Relaxed structures from a DFT study of an N vacancy near the interface of SiO2 on GaN(1-100)

They can include metastable forms and reference structures, such as a clean host or a free molecule. Learned potentials proposed many of the starting structures, and made any amorphous part.

A periodic cell (Ga80H4N79O70Si35, charge +2, net moment 1 μB), relaxed in r2SCAN:
268
Lattice="12.7344 0 0 0 10.3688 0 -0.7418 0.9081 25.2844" pbc="T T T"
N 10.894 4.71 0.406
Ga 10.899 2.744 0.568
N 4.574 4.85 0.623
Ga 10.931 7.942 0.625
Ga 1.396 8.052 0.585
N 10.85 9.895 0.633
N 1.466 10.043 0.589
Ga 1.407 2.811 0.659
N 7.714 4.621 0.689
N 1.399 4.762 0.653
Ga 7.742 8.026 0.675
Ga 4.603 2.899 0.781
Ga 4.559 8.067 0.788
N 4.629 10.021 0.821
Ga 7.734 2.712 0.925
N 7.702 9.994 0.896
Ga 12.508 0.255 1.422
Ga 12.477 5.439 1.432
Ga 9.337 5.373 1.521
Ga 3 0.298 1.642
N 12.515 2.199 1.562
Ga 6.176 5.438 1.632
Ga 2.973 5.497 1.566
N 9.346 7.321 1.617
N 12.551 7.388 1.581
Ga 9.347 0.222 1.704
N 2.983 2.244 1.676
N 9.409 2.165 1.716
N 2.921 7.437 1.672
N 6.164 7.381 1.679
Ga 6.156 0.279 1.823
N 6.114 2.216 1.826
N 12.504 4.806 3.336
Ga 12.483 2.854 3.382
N 2.973 4.831 3.426
N 9.349 4.787 3.41
Ga 9.346 7.979 3.446
Ga 12.515 8.008 3.401
N 12.512 9.979 3.357
Ga 9.364 2.837 3.502
Ga 2.994 2.884 3.478
N 6.154 4.816 3.487
Ga 2.956 8.029 3.487
Ga 6.167 8.01 3.507
N 9.354 9.939 3.519
N 2.967 9.994 3.502
Ga 6.16 2.869 3.591
N 6.145 9.961 3.608
Ga 1.341 0.346 4.133
Ga 1.35 5.415 4.311
Ga 10.938 5.432 4.332
Ga 7.772 0.241 4.44
Ga 10.951 0.247 4.363
Ga 4.552 0.275 4.446
N 1.355 2.233 4.371
N 7.777 2.198 4.445
N 10.963 2.195 4.404
Ga 7.771 5.434 4.381
Ga 4.557 5.458 4.389
N 1.355 7.405 4.407
N 4.54 7.405 4.424
N 7.765 7.378 4.418
N 10.959 7.383 4.385
N 4.539 2.22 4.455
Ga 1.364 2.848 6.215
Ga 10.925 2.847 6.221
N 1.365 4.81 6.188
N 4.565 4.81 6.234
N 7.764 4.796 6.229
N 10.935 4.796 6.193
Ga 10.944 8.007 6.223
N 10.972 9.968 6.212
Ga 7.771 2.845 6.266
Ga 4.577 2.865 6.261
Ga 1.371 7.776 6.259
Ga 4.563 8.018 6.259
Ga 7.762 8.012 6.253
N 4.538 9.976 6.266
N 7.765 9.967 6.267
N 2.951 2.213 7.149
Ga 12.406 0.297 7.245
N -0.209 2.204 7.156
N 6.165 2.203 7.165
N 9.363 2.199 7.182
Ga 2.972 5.409 7.152
Ga 6.176 5.438 7.16
Ga 9.352 5.429 7.161
Ga 12.498 5.4 7.162
N -0.21 7.387 7.215
N 2.964 7.398 7.211
N 6.15 7.39 7.169
N 9.37 7.383 7.158
Ga 6.18 10.62 7.173
Ga 9.347 10.617 7.169
Ga 3.102 0.315 7.274
Ga -0.222 2.849 9.016
Ga 6.172 2.849 9.004
Ga 9.343 2.843 9.032
Ga 2.961 2.856 9.006
N -0.22 4.798 8.996
N 2.956 4.804 8.977
N 6.172 4.8 8.992
N 9.356 4.79 8.997
Ga 6.149 8.018 9.019
Ga 9.372 8.017 8.999
N -0.191 9.964 8.998
N 2.95 9.969 9.01
N 6.146 9.972 8.984
N 9.361 9.976 8.988
Ga -0.177 8.01 9.091
Ga 2.958 8.018 9.092
N 1.371 2.182 9.87
N 4.566 2.188 9.868
N 10.936 2.201 9.946
Ga 4.569 5.445 9.895
Ga 1.37 5.46 9.931
N 7.768 7.362 9.864
Ga 4.578 10.602 9.95
Ga 7.742 10.629 9.893
Ga 10.928 10.616 9.946
N 7.744 2.214 9.954
Ga 7.771 5.409 9.952
Ga 10.923 5.416 9.972
N 4.553 7.396 9.986
N 10.955 7.371 9.958
Ga 1.38 10.595 9.977
N 1.401 7.405 10.087
Ga 4.555 2.847 11.686
Ga 1.376 2.872 11.667
N 1.361 4.832 11.726
N 4.561 4.803 11.686
Ga 7.776 8.032 11.661
N 10.952 9.95 11.737
N 4.53 9.955 11.743
N 7.724 9.978 11.679
Ga 7.713 2.835 11.832
Ga 10.942 2.851 11.804
N 7.787 4.775 11.8
N 10.908 4.795 11.809
Ga 10.96 7.998 11.799
N 1.385 9.931 11.775
Ga 4.575 8.019 11.874
Ga 1.417 8.012 12.062
N 2.952 2.221 12.527
N -0.164 2.144 12.621
N 6.252 7.331 12.615
Ga 9.324 10.582 12.617
N 6.091 2.136 12.724
N 9.338 2.146 12.653
Ga 2.985 5.413 12.674
Ga 6.149 5.377 12.671
N 9.322 7.417 12.659
Ga -0.203 10.548 12.724
Ga 6.141 10.546 12.69
Ga 2.962 10.616 12.748
Ga -0.215 5.367 12.775
Ga 9.341 5.436 12.831
N -0.242 7.318 12.92
N 3.096 7.367 13.117
H 9.365 2.422 13.638
Si 2.894 2.857 14.182
O 2.879 4.443 14.165
O 5.989 4.401 14.189
O 6.092 9.529 14.198
O 9.159 9.768 14.203
H 2.886 10.26 14.217
Si 0.032 2.752 14.267
Si 5.761 2.829 14.344
O -0.188 4.334 14.265
Si 6.372 7.956 14.273
Si 9.218 8.172 14.276
O -0.218 9.605 14.283
Si 12.154 8.067 14.542
O 9.47 5.013 14.589
O 1.507 2.283 14.785
O 4.275 2.342 14.824
O 5.208 7.059 14.944
Si 3.632 7.474 14.922
O 7.829 7.585 14.899
O 10.607 7.744 14.951
O 11.64 1.908 15.053
O 6.683 2.128 15.425
O 3.696 8.915 15.695
O 0.173 7.365 15.77
O 2.849 6.437 15.868
Si 9.36 4.694 16.17
O 7.899 4.114 16.505
Si 11.366 2.275 16.608
O 10.386 3.526 16.604
Si 7.28 2.674 16.826
O 8.262 1.45 17.124
O 9.612 5.874 17.239
O 0.044 2.703 17.251
Si 3.899 9.17 17.308
O 10.785 1.013 17.423
Si 0.1 7.585 17.395
Si 2.787 6.412 17.507
O 0.403 9.166 17.567
O 2.795 10.301 17.664
O 1.245 6.585 17.959
O 3.632 7.712 17.98
O 5.294 9.635 18.011
O 6.305 2.919 18.069
Si 9.361 1.054 18.199
O 3.428 5.094 18.179
O 11.474 7.295 18.192
Si 1.432 9.993 18.486
Si 10.116 6.532 18.623
Si 0.428 2.505 18.81
O 9.029 10.002 18.809
O 0.805 0.966 19.08
O 1.635 3.472 19.127
O 8.931 7.491 19.149
O 9.393 2.221 19.325
Si 3.108 4.002 19.346
O 4.144 2.775 19.36
Si 5.73 2.542 19.521
Si 5.632 9.839 19.614
O 11.928 2.938 19.737
O 1.816 9.002 19.68
Si 8.547 8.882 19.848
O 6.046 1.008 19.874
O 10.438 5.582 19.922
O 6.935 8.965 20.062
Si 10.584 2.383 20.414
O 4.307 9.535 20.523
O 6.362 3.43 20.732
O 3.163 4.63 20.827
Si 2.907 8.755 20.822
O 3.271 7.202 20.883
O 10.893 0.901 20.954
O 8.163 5.329 21.155
O 5.483 5.854 21.223
O 9.419 9.08 21.223
Si 9.762 5.064 21.307
O 10.08 3.482 21.483
Si 6.682 4.798 21.524
Si 3.88 5.878 21.51
O 12.058 8.97 21.771
Si 10.713 9.896 21.779
O 2.071 9.13 22.15
O 10.347 5.754 22.697
Si 0.586 9.275 22.773
O 3.487 5.801 23.099
O 0.317 10.866 23.103
O 6.688 4.692 23.159
O 10.537 10.41 23.306
O 2.636 0.893 23.839
O 8.217 11.05 23.814
O 8.271 6.626 23.949
O 5.434 11.076 23.883
Si 9.878 6.471 24.073
O 5.632 6.847 24.144
Si 1.099 1.295 24.228
Si 6.897 5.869 24.231
O 0.546 8.423 24.152
Si 9.753 1.038 24.256
Si 4.038 6.638 24.346
O 10.113 2.599 24.357
O 0.79 2.857 24.355
O 10.46 7.921 24.363
Si 6.868 1.18 24.529
Si 4.039 1.312 24.48
O 4.08 2.906 24.535
O 3.46 8.111 24.52
H 7.056 8.744 24.453
O 6.961 2.752 24.654
H 0.691 6.008 24.969

A periodic cell (Ga80H4N79O70Si35, charge +3), relaxed in r2SCAN:
268
Lattice="12.7344 0 0 0 10.3688 0 -0.7418 0.9081 25.2844" pbc="T T T"
N 10.893 4.711 0.399
Ga 10.895 2.749 0.552
Ga 1.409 2.817 0.641
N 1.399 4.766 0.641
N 4.576 4.853 0.617
Ga 10.929 7.942 0.608
Ga 1.397 8.054 0.57
N 10.842 9.893 0.617
N 1.467 10.046 0.575
N 7.714 4.625 0.683
Ga 7.744 8.029 0.662
Ga 4.608 2.905 0.766
Ga 4.564 8.067 0.773
N 4.64 10.021 0.801
Ga 7.734 2.717 0.911
N 7.704 9.996 0.884
Ga 12.494 0.26 1.369
Ga 12.473 5.446 1.407
Ga 9.336 5.377 1.508
Ga 2.976 5.504 1.546
Ga 3.018 0.3 1.6
N 12.517 2.2 1.552
Ga 6.178 5.442 1.62
N 9.348 7.325 1.611
N 12.551 7.393 1.572
Ga 9.346 0.226 1.69
N 2.984 2.245 1.667
N 9.409 2.168 1.709
N 2.922 7.444 1.665
N 6.165 7.386 1.673
Ga 6.161 0.283 1.807
N 6.114 2.22 1.818
N 12.496 4.814 3.323
N 12.5 9.981 3.337
Ga 12.466 2.871 3.363
N 2.979 4.838 3.415
N 9.348 4.793 3.405
Ga 9.344 7.985 3.435
Ga 12.511 8.007 3.386
Ga 9.359 2.845 3.489
Ga 3.009 2.899 3.461
N 6.154 4.823 3.482
Ga 2.958 8.03 3.476
Ga 6.169 8.016 3.497
N 9.355 9.946 3.512
N 2.972 9.999 3.489
Ga 6.165 2.877 3.578
N 6.143 9.968 3.599
Ga 1.339 0.413 3.936
Ga 10.946 0.261 4.35
Ga 1.348 5.399 4.28
Ga 10.932 5.443 4.322
Ga 7.771 0.248 4.426
Ga 4.556 0.289 4.435
N 1.354 2.246 4.361
N 7.777 2.204 4.443
N 10.962 2.204 4.399
Ga 7.771 5.44 4.375
Ga 4.562 5.468 4.38
N 1.354 7.401 4.393
N 4.54 7.416 4.421
N 7.765 7.385 4.413
N 10.96 7.393 4.383
N 4.54 2.229 4.45
Ga 1.365 2.845 6.212
Ga 4.593 2.882 6.25
Ga 10.909 2.866 6.208
N 1.365 4.821 6.187
N 4.574 4.819 6.229
N 7.765 4.804 6.226
N 10.928 4.806 6.188
Ga 7.763 8.009 6.248
Ga 10.942 8.005 6.22
N 10.969 9.972 6.205
Ga 7.771 2.855 6.261
Ga 1.373 7.576 6.254
Ga 4.568 8.017 6.257
N 4.549 9.98 6.26
N 7.766 9.966 6.255
N 2.958 2.229 7.155
N 6.166 2.206 7.166
N 9.363 2.202 7.183
N 12.517 2.223 7.163
Ga 2.994 5.391 7.166
Ga 6.183 5.445 7.165
Ga 9.345 5.437 7.167
Ga 12.477 5.383 7.177
N 2.972 7.394 7.215
N 6.151 7.397 7.172
N 9.371 7.391 7.16
N 12.518 7.385 7.22
Ga 6.208 10.624 7.176
Ga 9.318 10.622 7.172
Ga 3.278 0.389 7.379
Ga 12.219 0.375 7.359
Ga 9.341 2.85 9.04
Ga -0.223 2.869 9.045
Ga 2.961 2.874 9.032
Ga 6.174 2.855 9.012
N -0.223 4.807 9.008
N 2.958 4.812 8.989
N 6.173 4.804 8.994
N 9.356 4.796 8.999
Ga 6.151 8.021 9.027
Ga 9.37 8.02 9.007
N -0.193 9.967 9.016
N 2.951 9.97 9.025
N 6.146 9.977 8.987
N 9.361 9.982 8.991
Ga -0.178 8.006 9.102
Ga 2.959 8.015 9.102
N 1.371 2.189 9.877
N 4.567 2.188 9.874
Ga 1.37 5.47 9.946
Ga 4.577 5.452 9.91
N 7.768 7.367 9.87
Ga 7.742 10.635 9.909
N 7.744 2.218 9.959
N 10.933 2.204 9.954
Ga 7.771 5.412 9.963
Ga 10.915 5.423 9.988
N 4.555 7.402 9.991
N 10.953 7.379 9.965
Ga 1.381 10.608 9.998
Ga 4.597 10.604 9.99
Ga 10.909 10.62 9.989
N 1.401 7.414 10.089
Ga 1.376 2.878 11.685
Ga 4.557 2.851 11.702
N 1.36 4.836 11.732
N 4.561 4.805 11.693
Ga 7.777 8.033 11.674
N 7.725 9.981 11.69
Ga 7.712 2.839 11.845
Ga 10.94 2.857 11.823
N 7.786 4.777 11.805
N 10.907 4.799 11.817
Ga 10.96 7.997 11.818
N 1.384 9.935 11.784
N 10.949 9.95 11.762
N 4.532 9.954 11.765
Ga 4.575 8.018 11.892
Ga 1.418 8.017 12.084
N 2.952 2.222 12.534
N -0.164 2.147 12.627
N 6.252 7.331 12.623
Ga 9.318 10.586 12.645
N 6.091 2.137 12.73
N 9.335 2.148 12.665
Ga 2.985 5.416 12.686
Ga 6.15 5.379 12.685
N 9.321 7.418 12.668
Ga 6.146 10.547 12.715
Ga -0.202 10.553 12.746
Ga -0.216 5.37 12.789
Ga 9.338 5.438 12.845
Ga 2.96 10.619 12.768
N -0.241 7.32 12.927
N 3.094 7.368 13.122
H 9.362 2.432 13.649
Si 2.893 2.858 14.194
O 2.876 4.443 14.172
O 5.988 4.4 14.196
O 6.096 9.524 14.213
O 9.15 9.764 14.222
H 2.878 10.255 14.233
Si 0.029 2.752 14.28
O -0.188 4.334 14.272
Si 6.372 7.951 14.288
Si 9.216 8.168 14.292
O -0.21 9.601 14.294
Si 5.761 2.829 14.357
O 9.474 4.999 14.592
Si 12.157 8.064 14.558
O 1.505 2.279 14.789
O 4.274 2.34 14.83
O 5.205 7.05 14.945
Si 3.631 7.471 14.939
O 7.828 7.573 14.907
O 10.608 7.741 14.957
O 11.634 1.901 15.05
O 6.682 2.117 15.428
O 3.701 8.914 15.701
O 0.176 7.354 15.777
O 2.846 6.432 15.876
Si 9.361 4.681 16.176
O 7.899 4.099 16.502
Si 11.363 2.259 16.611
O 10.388 3.513 16.607
Si 7.285 2.659 16.831
O 8.267 1.434 17.115
O 0.045 2.684 17.246
O 9.612 5.865 17.236
Si 3.9 9.169 17.318
O 10.785 0.993 17.422
Si 0.101 7.576 17.405
Si 2.788 6.406 17.519
O 0.403 9.158 17.567
O 2.793 10.297 17.669
O 1.245 6.577 17.969
O 3.632 7.709 17.985
O 5.295 9.632 18.016
O 6.314 2.903 18.076
Si 9.36 1.037 18.197
O 3.433 5.088 18.184
O 11.472 7.288 18.195
Si 1.429 9.987 18.49
Si 10.114 6.522 18.622
Si 0.428 2.496 18.807
O 9.024 9.988 18.809
O 0.8 0.958 19.086
O 1.637 3.463 19.116
O 8.928 7.476 19.151
O 9.392 2.208 19.318
Si 3.109 3.989 19.344
O 4.147 2.764 19.358
Si 5.732 2.528 19.527
Si 5.633 9.828 19.621
O 11.926 2.933 19.731
O 1.812 8.994 19.682
Si 8.543 8.867 19.849
O 6.047 0.996 19.887
O 10.437 5.567 19.917
O 6.933 8.95 20.068
Si 10.583 2.374 20.406
O 4.307 9.522 20.527
O 6.36 3.419 20.739
O 3.161 4.613 20.829
Si 2.906 8.744 20.819
O 10.894 0.892 20.948
O 3.262 7.188 20.881
O 8.162 5.32 21.157
O 5.48 5.847 21.217
O 9.418 9.067 21.223
Si 9.76 5.05 21.299
O 10.076 3.468 21.48
Si 6.679 4.792 21.518
Si 3.877 5.866 21.501
O 12.058 8.959 21.765
Si 10.713 9.886 21.767
O 2.074 9.121 22.152
O 10.345 5.742 22.693
Si 0.586 9.265 22.761
O 3.492 5.791 23.095
O 0.316 10.859 23.091
O 6.682 4.697 23.158
O 10.541 10.401 23.298
O 2.638 0.897 23.826
O 8.217 11.052 23.796
O 8.271 6.635 23.948
O 5.439 11.078 23.865
Si 9.878 6.47 24.057
O 5.632 6.859 24.147
O 0.543 8.418 24.145
Si 9.752 1.038 24.233
Si 1.101 1.297 24.204
Si 6.895 5.877 24.22
O 10.122 2.596 24.35
O 0.79 2.858 24.342
Si 4.038 6.638 24.333
O 10.469 7.914 24.358
H 7.061 8.75 24.441
Si 6.871 1.183 24.511
Si 4.045 1.316 24.456
O 4.084 2.909 24.524
O 3.45 8.107 24.515
O 6.967 2.754 24.645
H 0.693 6.011 24.957

A periodic cell (Ga80H4N79O70Si35, charge +3), relaxed in HSE06:
268
Lattice="12.7344 0 0 0 10.3688 0 -0.7418 0.9081 25.2844" pbc="T T T"
N 10.891 4.705 0.408
Ga 10.892 2.743 0.557
Ga 1.406 2.812 0.648
N 1.397 4.761 0.649
N 4.574 4.844 0.622
Ga 10.925 7.937 0.615
Ga 1.395 8.052 0.571
N 10.839 9.888 0.622
N 1.463 10.046 0.582
N 7.714 4.62 0.689
Ga 7.74 8.026 0.669
Ga 4.605 2.896 0.77
Ga 4.562 8.058 0.774
N 4.637 10.012 0.803
Ga 7.73 2.71 0.909
N 7.699 9.994 0.889
Ga 12.488 0.256 1.371
Ga 12.471 5.444 1.41
Ga 9.334 5.374 1.511
Ga 2.975 5.501 1.547
Ga 3.019 0.295 1.598
N 12.514 2.196 1.557
Ga 6.176 5.438 1.62
N 9.345 7.322 1.615
N 12.551 7.391 1.576
Ga 9.342 0.224 1.69
N 2.981 2.24 1.671
N 9.404 2.166 1.711
N 2.919 7.441 1.666
N 6.161 7.381 1.677
Ga 6.156 0.28 1.807
N 6.112 2.216 1.821
N 12.493 4.813 3.327
N 12.499 9.981 3.341
Ga 12.462 2.871 3.366
N 2.979 4.836 3.416
N 9.346 4.792 3.408
Ga 9.342 7.983 3.437
Ga 12.51 8.005 3.389
Ga 9.356 2.842 3.49
Ga 3.008 2.898 3.463
N 6.153 4.821 3.483
Ga 2.956 8.028 3.475
Ga 6.166 8.014 3.498
N 9.353 9.945 3.513
N 2.967 9.999 3.49
Ga 6.163 2.874 3.579
N 6.14 9.966 3.599
Ga 1.337 0.42 3.921
Ga 1.347 5.396 4.277
Ga 10.929 5.442 4.324
Ga 7.768 0.246 4.424
Ga 4.553 0.287 4.435
Ga 10.943 0.259 4.35
N 1.352 2.246 4.362
N 7.775 2.203 4.444
N 10.959 2.204 4.4
Ga 7.769 5.437 4.375
Ga 4.561 5.467 4.38
N 1.353 7.398 4.393
N 4.536 7.415 4.422
N 7.763 7.383 4.413
N 10.958 7.393 4.383
N 4.538 2.228 4.451
Ga 1.364 2.848 6.213
Ga 4.593 2.883 6.249
Ga 10.906 2.867 6.208
N 1.364 4.828 6.189
N 4.574 4.818 6.229
N 7.764 4.803 6.227
N 10.926 4.806 6.189
Ga 7.761 8.007 6.247
Ga 10.941 8.004 6.22
N 10.967 9.973 6.206
Ga 7.769 2.853 6.261
Ga 1.372 7.548 6.253
Ga 4.566 8.015 6.257
N 4.548 9.981 6.26
N 7.764 9.965 6.253
N 2.958 2.232 7.155
N 6.164 2.205 7.166
N 9.361 2.201 7.182
N 12.517 2.225 7.161
Ga 2.998 5.389 7.169
Ga 6.183 5.444 7.165
Ga 9.344 5.437 7.167
Ga 12.472 5.382 7.179
N 2.971 7.392 7.213
N 6.15 7.397 7.17
N 9.37 7.391 7.159
N 12.517 7.384 7.217
Ga 6.209 10.622 7.173
Ga 9.314 10.62 7.169
Ga 3.295 0.398 7.387
Ga 12.201 0.384 7.366
Ga 9.341 2.848 9.039
Ga -0.223 2.871 9.044
Ga 2.962 2.875 9.034
Ga 6.173 2.854 9.011
N -0.223 4.808 9.008
N 2.959 4.812 8.989
N 6.172 4.804 8.993
N 9.356 4.796 8.999
Ga 6.151 8.02 9.025
Ga 9.37 8.019 9.006
N -0.194 9.968 9.012
N 2.953 9.972 9.022
N 6.145 9.977 8.984
N 9.362 9.982 8.988
Ga -0.179 8.007 9.099
Ga 2.96 8.015 9.099
N 1.371 2.191 9.876
N 4.567 2.187 9.874
N 10.934 2.203 9.95
Ga 1.371 5.471 9.944
Ga 4.578 5.452 9.909
N 7.768 7.367 9.868
Ga 7.742 10.634 9.905
N 7.744 2.218 9.956
Ga 7.771 5.411 9.962
Ga 10.914 5.424 9.988
N 4.555 7.403 9.988
N 10.954 7.38 9.963
Ga 1.381 10.609 9.993
Ga 4.598 10.602 9.992
Ga 10.908 10.619 9.988
N 1.401 7.415 10.084
Ga 1.376 2.879 11.684
Ga 4.561 2.85 11.704
N 1.362 4.837 11.729
N 4.563 4.803 11.69
Ga 7.776 8.033 11.671
N 7.725 9.981 11.685
Ga 7.713 2.838 11.842
Ga 10.941 2.856 11.819
N 7.788 4.777 11.803
N 10.907 4.8 11.815
Ga 10.96 7.998 11.816
N 1.385 9.934 11.777
N 4.535 9.953 11.764
N 10.949 9.95 11.759
Ga 4.578 8.017 11.888
Ga 1.419 8.018 12.079
N 2.953 2.222 12.528
N -0.164 2.147 12.624
N 6.254 7.329 12.617
Ga 9.319 10.583 12.638
N 6.095 2.135 12.732
N 9.337 2.146 12.655
Ga 2.988 5.413 12.684
Ga 6.151 5.377 12.681
N 9.32 7.419 12.661
Ga 6.148 10.545 12.712
Ga -0.2 10.552 12.739
Ga -0.214 5.371 12.782
Ga 9.338 5.44 12.844
Ga 2.961 10.619 12.76
N -0.239 7.321 12.921
N 3.097 7.367 13.111
H 9.364 2.425 13.638
Si 2.894 2.854 14.187
O 2.878 4.436 14.164
O 5.981 4.395 14.186
O 6.1 9.519 14.204
O 9.146 9.761 14.211
H 2.872 10.254 14.231
Si 0.035 2.754 14.275
O -0.18 4.333 14.26
Si 6.373 7.949 14.279
Si 9.214 8.169 14.283
O -0.21 9.599 14.282
Si 5.759 2.829 14.357
Si 12.155 8.068 14.55
O 9.463 5.017 14.596
O 1.508 2.279 14.781
O 4.273 2.335 14.819
O 5.206 7.049 14.932
Si 3.636 7.474 14.925
O 7.829 7.576 14.897
O 10.608 7.748 14.941
O 11.641 1.912 15.05
O 6.67 2.132 15.444
O 3.712 8.911 15.69
O 0.165 7.365 15.775
O 2.844 6.437 15.855
Si 9.353 4.693 16.175
O 7.892 4.116 16.501
Si 11.358 2.274 16.606
O 10.378 3.521 16.591
Si 7.275 2.682 16.841
O 8.253 1.459 17.136
O 9.607 5.864 17.248
O 0.03 2.701 17.252
Si 3.9 9.159 17.308
O 10.773 1.007 17.402
Si 0.098 7.572 17.403
Si 2.785 6.402 17.495
O 0.399 9.149 17.584
O 2.788 10.283 17.646
O 1.246 6.573 17.948
O 3.631 7.699 17.965
O 5.285 9.624 18.02
O 6.309 2.937 18.087
Si 9.361 1.05 18.194
O 3.426 5.085 18.16
O 11.475 7.275 18.194
Si 1.435 9.982 18.485
Si 10.113 6.527 18.627
Si 0.434 2.497 18.804
O 9.03 9.998 18.797
O 0.81 0.959 19.065
O 1.643 3.46 19.108
O 8.933 7.491 19.148
O 9.415 2.21 19.323
Si 3.106 4.006 19.336
O 4.151 2.791 19.376
Si 5.732 2.545 19.533
Si 5.632 9.839 19.617
O 11.946 2.929 19.745
O 1.836 9.004 19.681
Si 8.548 8.884 19.839
O 6.041 1.009 19.867
O 10.432 5.582 19.927
O 6.939 8.971 20.058
Si 10.599 2.379 20.413
O 4.316 9.544 20.536
O 6.368 3.414 20.753
O 3.139 4.654 20.808
Si 2.918 8.767 20.83
O 3.291 7.22 20.917
O 10.902 0.904 20.965
O 8.163 5.315 21.162
O 5.48 5.832 21.226
O 9.421 9.086 21.211
Si 9.761 5.055 21.305
O 10.089 3.478 21.479
Si 6.684 4.788 21.528
Si 3.88 5.875 21.507
O 12.056 8.968 21.77
Si 10.713 9.895 21.77
O 2.068 9.147 22.148
O 10.336 5.739 22.704
Si 0.584 9.274 22.763
O 3.499 5.779 23.1
O 0.307 10.862 23.104
O 6.697 4.7 23.166
O 10.527 10.396 23.302
O 2.631 0.896 23.837
O 8.211 11.047 23.807
O 5.433 11.07 23.872
O 8.273 6.639 23.969
Si 9.877 6.464 24.07
O 0.549 8.426 24.143
Si 9.744 1.031 24.241
Si 1.096 1.296 24.213
Si 6.899 5.877 24.23
O 5.631 6.85 24.158
Si 4.039 6.624 24.339
O 10.113 2.586 24.361
O 0.786 2.854 24.352
O 10.474 7.901 24.374
H 7.048 8.75 24.442
Si 6.863 1.175 24.517
Si 4.04 1.309 24.461
O 4.079 2.897 24.533
O 3.45 8.088 24.523
O 6.953 2.744 24.647
H 0.689 6.002 24.965
